Relaxed surfaces of MnNiGe (P-62m)

Miller indices refer to the conventional cell with roughly a = 6.2 Å, c = 3.6 Å. A slab's termination, or an adsorbate's site, needn't be the most stable one. Unless it was free, the lattice is the bulk crystal's, which may come from another functional.

A (11-21) slab (12 Ge, 12 Mn and 12 Ni atoms, net moment 43 μB), relaxed in RPBE with the first 18 atoms held:
36
Lattice="7.2227 0 0 -0.8602 7.1713 0 0 0 22.5697" pbc="T T F"
Ge 5.445 0.71 9.509
Ge 0.057 5.491 9.509
Mn 5.911 3.274 9.707
Mn 2.547 6.259 9.707
Ni 3.429 1.817 10.104
Ni 1.396 3.621 10.104
Mn 0.713 0.803 10.296
Ge 3.668 4.135 10.693
Ni 5.263 5.932 10.685
Ge 2.751 0.387 11.877
Ge 0.057 2.778 11.877
Mn 5.241 1.155 12.075
Mn 0.523 5.341 12.075
Ni 5.263 3.884 12.473
Ni 3.23 5.688 12.473
Mn 2.547 2.871 12.664
Ni 0.735 0.828 13.054
Ge 5.502 6.202 13.061
Ge 5.538 3.457 7.051
Ge 2.773 5.91 7.051
Mn 4.168 1.216 7.416
Mn 0.711 4.283 7.416
Mn 5.303 5.977 7.842
Ni 6.849 1.612 7.853
Ni 0.784 6.992 7.853
Ge 1.897 2.138 8.113
Ni 3.49 3.934 8.255
Mn 3.157 0.207 14.442
Mn -0.17 3.159 14.442
Ge 4.577 2.432 14.471
Ge 1.869 4.834 14.471
Ni 5.867 0.499 14.754
Ni -0.204 5.885 14.754
Mn 4.389 4.947 14.985
Ni 2.311 2.604 15.114
Ge 0.809 0.912 15.624

A (11-21) slab (12 Ge, 12 Mn and 12 Ni atoms, net moment 43.2 μB), relaxed in RPBE with the first 18 atoms held:
36
Lattice="7.2227 0 0 -0.8602 7.1713 0 0 0 22.5697" pbc="T T F"
Ge 5.538 3.457 5.801
Ge 2.773 5.91 5.801
Mn 4.168 1.216 6.166
Mn 0.711 4.283 6.166
Ni 6.849 1.612 6.603
Mn 5.303 5.977 6.592
Ni 0.784 6.992 6.603
Ge 1.897 2.138 6.863
Ni 3.49 3.934 7.005
Ge 5.445 0.71 8.259
Ge 0.057 5.491 8.259
Mn 5.911 3.274 8.457
Mn 2.547 6.259 8.457
Ni 3.429 1.817 8.854
Ni 1.396 3.621 8.854
Mn 0.713 0.803 9.046
Ge 3.668 4.135 9.443
Ni 5.263 5.932 9.435
Ge 2.759 0.383 10.634
Ge 0.052 2.785 10.634
Mn 5.199 1.234 10.876
Mn 0.606 5.309 10.876
Ni 5.217 3.843 11.322
Ni 3.195 5.638 11.322
Mn 2.572 2.898 11.404
Ge 5.544 6.249 11.687
Ni 0.816 0.919 11.934
Mn 3.12 0.134 13.219
Mn -0.239 3.114 13.219
Ge 4.515 2.389 13.322
Ge 1.835 4.767 13.322
Ni 5.825 0.44 13.453
Ni -0.257 5.836 13.453
Mn 4.392 4.95 13.664
Ni 2.2 2.48 13.813
Ge 0.719 0.81 14.462

A (11-21) slab with H added as an adsorbate (12 Ge, 1 H, 12 Mn and 12 Ni atoms, net moment 42.6 μB), relaxed in RPBE with the first 18 atoms held:
37
Lattice="7.2227 0 0 -0.8602 7.1713 0 0 0 22.5697" pbc="T T F"
Ge 0.809 0.912 5.696
Ni 2.311 2.604 6.206
Mn 4.389 4.947 6.335
Ni 5.867 0.499 6.566
Ni -0.204 5.885 6.566
Ge 4.577 2.432 6.849
Ge 1.869 4.834 6.849
Mn 3.157 0.207 6.878
Mn -0.17 3.159 6.878
Ni 0.735 0.828 8.266
Ge 5.502 6.202 8.259
Mn 2.547 2.871 8.655
Ni 5.263 3.884 8.847
Ni 3.23 5.688 8.847
Mn 5.241 1.155 9.244
Mn 0.523 5.341 9.244
Ge 2.751 0.387 9.443
Ge 0.057 2.778 9.443
Ni 5.274 5.944 10.609
Ge 3.672 4.139 10.66
Mn 0.777 0.876 11.086
Ni 3.393 1.827 11.251
Ni 1.41 3.587 11.251
Mn 5.918 3.282 11.628
Mn 2.554 6.267 11.629
Ge 5.469 0.718 11.772
Ge 0.062 5.516 11.772
Ni 3.476 3.917 13.091
Ge 1.877 2.116 13.235
Mn 5.268 5.937 13.466
Ni 6.817 1.521 13.565
Ni 0.698 6.95 13.565
Mn 4.143 1.179 13.873
Mn 0.677 4.254 13.873
H 0.057 0.064 14.323
Ge 5.519 3.421 14.268
Ge 2.74 5.887 14.268

A (11-21) slab with H added as an adsorbate (12 Ge, 1 H, 12 Mn and 12 Ni atoms, net moment 42.9 μB), relaxed in RPBE with the first 18 atoms held:
37
Lattice="7.2227 0 0 -0.8602 7.1713 0 0 0 22.5697" pbc="T T F"
Ge 5.538 3.457 5.801
Ge 2.773 5.91 5.801
Mn 4.168 1.216 6.166
Mn 0.711 4.283 6.166
Ni 6.849 1.612 6.603
Mn 5.303 5.977 6.592
Ni 0.784 6.992 6.603
Ge 1.897 2.138 6.863
Ni 3.49 3.934 7.005
Ge 5.445 0.71 8.259
Ge 0.057 5.491 8.259
Mn 5.911 3.274 8.457
Mn 2.547 6.259 8.457
Ni 3.429 1.817 8.854
Ni 1.396 3.621 8.854
Mn 0.713 0.803 9.046
Ge 3.668 4.135 9.443
Ni 5.263 5.932 9.435
Ge 2.766 0.385 10.637
Ge 0.054 2.773 10.65
Mn 5.226 1.184 10.863
Mn 0.646 5.294 10.859
Ni 5.203 3.806 11.268
Ni 3.244 5.666 11.341
Mn 2.565 2.899 11.393
Ge 5.61 6.197 11.697
Ni 0.825 0.908 11.96
Mn 3.089 0.149 13.221
Ge 4.506 2.359 13.256
Mn -0.257 3.177 13.262
Ge 1.88 4.799 13.297
Ni 5.837 0.447 13.413
Mn 4.442 4.895 13.644
Ni -0.231 5.853 13.565
Ni 2.21 2.515 13.794
H 6.191 4.63 14.331
Ge 0.71 0.879 14.477

A (11-21) slab with H added as an adsorbate (12 Ge, 1 H, 12 Mn and 12 Ni atoms, net moment 42.5 μB), relaxed in RPBE with the first 18 atoms held:
37
Lattice="7.2227 0 0 -0.8602 7.1713 0 0 0 22.5697" pbc="T T F"
Ge 0.809 0.912 5.696
Ni 2.311 2.604 6.206
Mn 4.389 4.947 6.335
Ni 5.867 0.499 6.566
Ni -0.204 5.885 6.566
Ge 4.577 2.432 6.849
Ge 1.869 4.834 6.849
Mn 3.157 0.207 6.878
Mn -0.17 3.159 6.878
Ni 0.735 0.828 8.266
Ge 5.502 6.202 8.259
Mn 2.547 2.871 8.655
Ni 5.263 3.884 8.847
Ni 3.23 5.688 8.847
Mn 5.241 1.155 9.244
Mn 0.523 5.341 9.244
Ge 2.751 0.387 9.443
Ge 0.057 2.778 9.443
Ni 5.275 5.941 10.613
Ge 3.652 4.136 10.651
Mn 0.79 0.89 11.126
Ni 3.389 1.827 11.27
Ni 1.393 3.566 11.288
Mn 5.902 3.335 11.624
Mn 2.58 6.269 11.616
Ge 0.097 5.537 11.728
Ge 5.48 0.721 11.764
Ni 3.476 3.924 13.086
Ge 1.878 2.147 13.31
Ni 6.835 1.634 13.456
Mn 5.352 5.958 13.469
Ni 0.724 6.958 13.57
Mn 4.151 1.18 13.848
Mn 0.622 4.352 13.916
Ge 2.813 5.911 14.236
Ge 5.486 3.401 14.276
H -0.223 5.957 14.509

A (11-21) slab (12 Ge, 12 Mn and 12 Ni atoms, net moment 43.2 μB), relaxed in RPBE with the first 18 atoms held:
36
Lattice="7.2227 0 0 -0.8602 7.1713 0 0 0 22.5697" pbc="T T F"
Ge 0.809 0.912 5.696
Ni 2.311 2.604 6.206
Mn 4.389 4.947 6.335
Ni 5.867 0.499 6.566
Ni -0.204 5.885 6.566
Ge 4.577 2.432 6.849
Ge 1.869 4.834 6.849
Mn 3.157 0.207 6.878
Mn -0.17 3.159 6.878
Ni 0.735 0.828 8.266
Ge 5.502 6.202 8.259
Mn 2.547 2.871 8.655
Ni 5.263 3.884 8.847
Ni 3.23 5.688 8.847
Mn 5.241 1.155 9.244
Mn 0.523 5.341 9.244
Ge 2.751 0.387 9.443
Ge 0.057 2.778 9.443
Ge 3.652 4.116 10.642
Ni 5.268 5.937 10.607
Mn 0.798 0.899 11.121
Ni 3.38 1.808 11.294
Ni 1.392 3.571 11.294
Mn 5.899 3.327 11.609
Mn 2.601 6.253 11.609
Ge 5.491 0.732 11.759
Ge 0.073 5.539 11.759
Ni 3.52 3.968 13.08
Ge 1.941 2.188 13.349
Ni 6.881 1.668 13.435
Ni 0.836 7.031 13.435
Mn 5.342 6.021 13.458
Mn 4.24 1.245 13.887
Mn 0.731 4.359 13.887
Ge 5.575 3.51 14.263
Ge 2.821 5.954 14.263
